Relaxed structures from a DFT study of the aqueous cleavage of the Zr-O bond of Zr(OH)3-OSi(OH)3 (a cluster model of a silicate of Zr) by water; 3 further explicit waters, hydrolysis

They can include metastable forms and fragments. Learned potentials proposed many of the starting structures.

The reactants' complex (14 H, 11 O, 1 Si and 1 Zr atoms, singlet), relaxed in B3LYP-D4 in a continuum of water:
27
pbc="F F F"
O -0.116 2.001 -2.43
Si -1.309 1.764 -1.333
O -2.448 0.705 -1.86
O -2.033 3.242 -1.258
O -0.708 1.269 0.083
Zr 0.334 0.022 1.258
O -1.22 -1.301 1.613
O 2.271 0.487 0.65
O 0.319 1.099 2.933
O 2.097 0.486 -1.986
O 0.627 -1.375 -0.607
O -2.066 -1.798 -0.869
O 1.502 -1.685 2.352
H 0.716 1.476 -2.323
H -2.374 -0.228 -1.54
H -2.898 3.289 -0.825
H -1.154 -2.115 2.132
H 2.758 1.15 1.16
H 0.623 0.968 3.84
H 2.35 0.601 -1.025
H 2.917 0.474 -2.501
H -0.242 -1.671 -0.961
H 1.112 -0.931 -1.338
H -2.634 -2.571 -1
H -1.921 -1.702 0.115
H 1.083 -2.159 3.089
H 2.414 -1.499 2.63

The products' complex (14 H, 11 O, 1 Si and 1 Zr atoms, singlet), relaxed in B3LYP-D4 in a continuum of water:
27
pbc="F F F"
O -0.05 0.251 3.262
Si 0.208 -1.312 2.838
O -1.136 -1.991 2.198
O 0.516 -2.195 4.182
O 1.48 -1.421 1.811
Zr -0.764 0.856 -0.708
O 1.198 0.256 -0.26
O -0.469 -0.194 -2.768
O -0.942 1.657 1.162
O -1.628 -0.918 -0.213
O 0.476 2.551 -1.7
O 1.717 -1.606 -2.156
O -2.238 1.897 -1.569
H -0.378 0.842 2.526
H -1.383 -1.649 1.294
H 1.266 -1.943 4.74
H 1.945 0.871 -0.235
H -0.348 0.374 -3.545
H -1.707 2.203 1.397
H -1.849 -1.593 -0.871
H 1.438 -0.806 1.024
H 0.07 3.089 -2.399
H 1.4 2.409 -1.963
H 1.65 -1.004 -1.368
H 1.532 -2.495 -1.816
H 0.316 -0.809 -2.735
H -2.323 2.681 -2.127
